Relaxed structures: P63/mmc Ti(0001) on Pnma YF3(010)

11 cells of Ti(0001) on 3 of YF3(010), with [5-4-10] along [101]; the film is strained by +2.2% and −0.8% in the plane and −0.5% along its normal. The learned potential PET-MAD placed the film on the substrate, for up to three pairs of terminations. DFT then relaxed up to 6 Å on each side of the interface, with the rest of the substrate held and the rest of the film rigid, and the same atoms of each slab alone.

The interface (F108Ti55Y36), relaxed in r2SCAN+rVV10:
199
Lattice="4.3396 6.3697 0 -8.6792 6.3697 0 0 0 44.8" pbc="T T F"
F -0.599 1.006 7.155
F -1.571 4.191 7.155
F 2.769 4.191 7.155
F -4.939 7.376 7.155
F -0.599 7.376 7.155
F -1.571 10.561 7.155
Y -1.828 2.375 8.424
F -3.891 3.318 8.38
F 0.448 3.318 8.38
Y -4.68 5.559 8.423
Y -0.341 5.559 8.423
F -6.954 6.501 8.38
F -2.614 6.501 8.38
F 1.725 6.501 8.38
Y -6.168 8.745 8.424
Y -1.828 8.745 8.424
F -3.891 9.688 8.38
Y -4.68 11.929 8.423
F -0.55 1.052 9.74
F -1.62 4.237 9.742
F 2.72 4.237 9.742
F -4.889 7.422 9.74
F -0.55 7.422 9.74
F -1.62 10.607 9.742
F -2.689 2.14 10.575
F -3.819 5.327 10.575
F 0.52 5.327 10.575
F -7.028 8.51 10.575
F -2.689 8.51 10.575
F -3.819 11.697 10.575
Y 0.273 0.836 11.867
F -0.369 3.051 11.876
Y -2.446 4.021 11.867
Y 1.893 4.021 11.867
F -6.138 6.234 11.876
F -1.799 6.234 11.876
F 2.541 6.234 11.876
Y -4.067 7.206 11.867
Y 0.272 7.206 11.867
F -4.709 9.421 11.876
F -0.369 9.421 11.876
Y -2.447 10.391 11.867
F -2.68 2.127 13.155
F -3.829 5.311 13.155
F 0.511 5.311 13.155
F -7.02 8.496 13.155
F -2.68 8.496 13.155
F -3.829 11.681 13.155
F -0.511 1.058 14.018
F -1.659 4.243 14.018
F 2.68 4.243 14.018
F -4.85 7.428 14.018
F -0.511 7.428 14.018
F -1.659 10.613 14.018
Y -1.898 2.351 15.295
F -3.97 3.319 15.295
F 0.369 3.319 15.295
Y -4.611 5.535 15.295
Y -0.272 5.535 15.295
F -6.879 6.504 15.295
F -2.539 6.504 15.295
F 1.801 6.504 15.295
Y -6.238 8.72 15.295
Y -1.898 8.72 15.295
F -3.97 9.689 15.295
Y -4.611 11.905 15.295
F -0.511 1.058 16.573
F -1.659 4.243 16.573
F 2.68 4.243 16.573
F -4.85 7.428 16.573
F -0.511 7.428 16.573
F -1.659 10.613 16.573
F -2.68 2.127 17.435
F -3.829 5.311 17.435
F 0.511 5.311 17.435
F -7.02 8.496 17.435
F -2.68 8.496 17.435
F -3.829 11.681 17.435
Y 0.272 0.834 18.713
F -0.369 3.051 18.713
Y -2.441 4.019 18.713
Y 1.898 4.019 18.713
F -6.14 6.235 18.713
F -1.801 6.235 18.713
F 2.539 6.235 18.713
Y -4.068 7.204 18.713
Y 0.272 7.204 18.713
F -4.709 9.42 18.713
F -0.369 9.42 18.713
Y -2.441 10.389 18.713
F -2.68 2.127 19.99
F -3.829 5.311 19.99
F 0.511 5.311 19.99
F -7.02 8.496 19.99
F -2.68 8.496 19.99
F -3.829 11.681 19.99
F -0.511 1.058 20.852
F -1.659 4.243 20.852
F 2.68 4.243 20.852
F -4.85 7.428 20.852
F -0.511 7.428 20.852
F -1.659 10.613 20.852
Y -1.889 2.361 22.112
F -3.957 3.343 22.118
F 0.37 3.329 22.073
Y -0.259 5.521 22.131
F -6.876 6.488 22.09
F -2.563 6.508 22.136
F 1.798 6.493 22.115
Y -6.252 8.727 22.105
Y -1.884 8.711 22.121
F -3.925 9.691 22.147
Y -4.599 5.537 22.151
Y -4.581 11.915 22.154
F -0.575 1.031 23.409
F -1.624 4.247 23.423
F 2.797 4.211 23.408
F -0.498 7.409 23.38
F -1.597 10.578 23.432
F -4.988 7.401 23.477
F 1.481 2.175 24.14
F -2.676 2.168 24.2
F 0.598 5.279 24.262
F -2.668 8.375 24.27
F -3.796 5.401 24.42
F -3.556 11.886 24.421
F 2.696 6.006 25.441
Y 1.946 3.929 25.54
Y 0.337 7.182 25.465
F -0.293 9.401 25.538
F -4.545 9.575 25.454
Y -2.407 10.255 25.547
Y 0.104 0.945 25.635
Y -2.436 4.018 25.634
F -1.514 6.027 25.636
Y -4.253 7.297 25.628
F -0.255 3.208 25.711
F -5.764 5.731 26.188
F -6.416 8.111 26.3
F -2.219 1.77 26.491
F -2.534 8.243 26.802
F 0.845 5.515 27.053
F -3.835 11.896 27.1
F -3.475 5.68 27.179
Ti -5.802 5.524 28.437
Ti -6.188 8.496 28.436
Ti 1.689 8.165 28.494
Ti -1.064 8.967 28.596
Ti -0.239 3.159 28.686
Ti 2.037 4.823 28.727
Ti -0.458 6.202 28.674
Ti -3.448 7.353 28.699
Ti -3.855 10.243 28.661
Ti -2.901 4.444 28.843
Ti -8.344 6.783 28.887
Ti -4.689 4.306 30.817
Ti 2.752 6.601 30.77
Ti -5.136 7.124 30.796
Ti 0.152 7.812 30.84
Ti 0.954 2.099 30.918
Ti -1.798 3.029 30.937
Ti 0.366 4.851 30.878
Ti -2.221 6.115 30.851
Ti -2.691 8.923 30.854
Ti -5.364 10.022 30.88
Ti -2.99 11.729 30.875
Ti 0.192 0.35 33.17
Ti -0.203 3.246 33.17
Ti -2.965 4.404 33.17
Ti 2.164 4.983 33.17
Ti -5.726 5.562 33.17
Ti -0.597 6.141 33.17
Ti -3.359 7.299 33.17
Ti 1.77 7.878 33.17
Ti -6.12 8.457 33.17
Ti -0.992 9.036 33.17
Ti -3.753 10.194 33.17
Ti 0.894 1.942 35.519
Ti -1.868 3.101 35.519
Ti -4.63 4.259 35.519
Ti 0.499 4.838 35.519
Ti -2.262 5.996 35.519
Ti 2.866 6.575 35.519
Ti -5.024 7.154 35.519
Ti 0.105 7.733 35.519
Ti -2.657 8.891 35.519
Ti -5.418 10.05 35.519
Ti -3.051 11.787 35.519
Ti 0.219 0.368 37.678
Ti -0.175 3.263 37.678
Ti -2.937 4.421 37.678
Ti 2.192 5 37.678
Ti -5.698 5.579 37.678
Ti -0.57 6.158 37.678
Ti -3.331 7.316 37.678
Ti 1.797 7.895 37.678
Ti -6.093 8.475 37.678
Ti -0.964 9.054 37.678
Ti -3.726 10.212 37.678

The strained slab of P63/mmc Ti(0001) alone (Ti55), relaxed in r2SCAN+rVV10:
55
Lattice="4.3396 6.3697 0 -8.6792 6.3697 0 0 0 22.4" pbc="T T F"
Ti -0.071 3.296 6.724
Ti -2.831 4.455 6.725
Ti 2.298 5.034 6.725
Ti -5.592 5.611 6.721
Ti -0.466 6.193 6.722
Ti -8.355 6.771 6.724
Ti -3.227 7.349 6.725
Ti 1.902 7.927 6.726
Ti -5.988 8.507 6.723
Ti -0.861 9.087 6.725
Ti -3.62 10.244 6.721
Ti 1.025 1.982 8.868
Ti -1.738 3.138 8.867
Ti -4.499 4.298 8.867
Ti 0.628 4.878 8.865
Ti -7.26 5.454 8.864
Ti -2.131 6.034 8.868
Ti 2.998 6.613 8.869
Ti -4.896 7.191 8.866
Ti 0.234 7.771 8.867
Ti -2.528 8.93 8.868
Ti -5.287 10.086 8.866
Ti -0.074 3.271 11.202
Ti -2.836 4.429 11.202
Ti 2.293 5.008 11.202
Ti -5.597 5.587 11.202
Ti -0.469 6.166 11.202
Ti -8.359 6.745 11.202
Ti -3.23 7.324 11.202
Ti 1.898 7.903 11.202
Ti -5.992 8.482 11.202
Ti -0.863 9.061 11.202
Ti -3.625 10.22 11.202
Ti 1.022 1.968 13.55
Ti -1.739 3.126 13.55
Ti -4.501 4.284 13.55
Ti 0.628 4.863 13.55
Ti -7.263 5.442 13.55
Ti -2.134 6.021 13.55
Ti 2.995 6.6 13.55
Ti -4.895 7.179 13.55
Ti 0.233 7.758 13.55
Ti -2.528 8.916 13.55
Ti -5.29 10.075 13.55
Ti -0.047 3.288 15.709
Ti -2.808 4.446 15.709
Ti 2.32 5.025 15.709
Ti -5.57 5.604 15.709
Ti -0.441 6.183 15.709
Ti -8.331 6.763 15.709
Ti -3.203 7.342 15.709
Ti 1.926 7.921 15.709
Ti -5.964 8.5 15.709
Ti -0.836 9.079 15.709
Ti -3.597 10.237 15.709
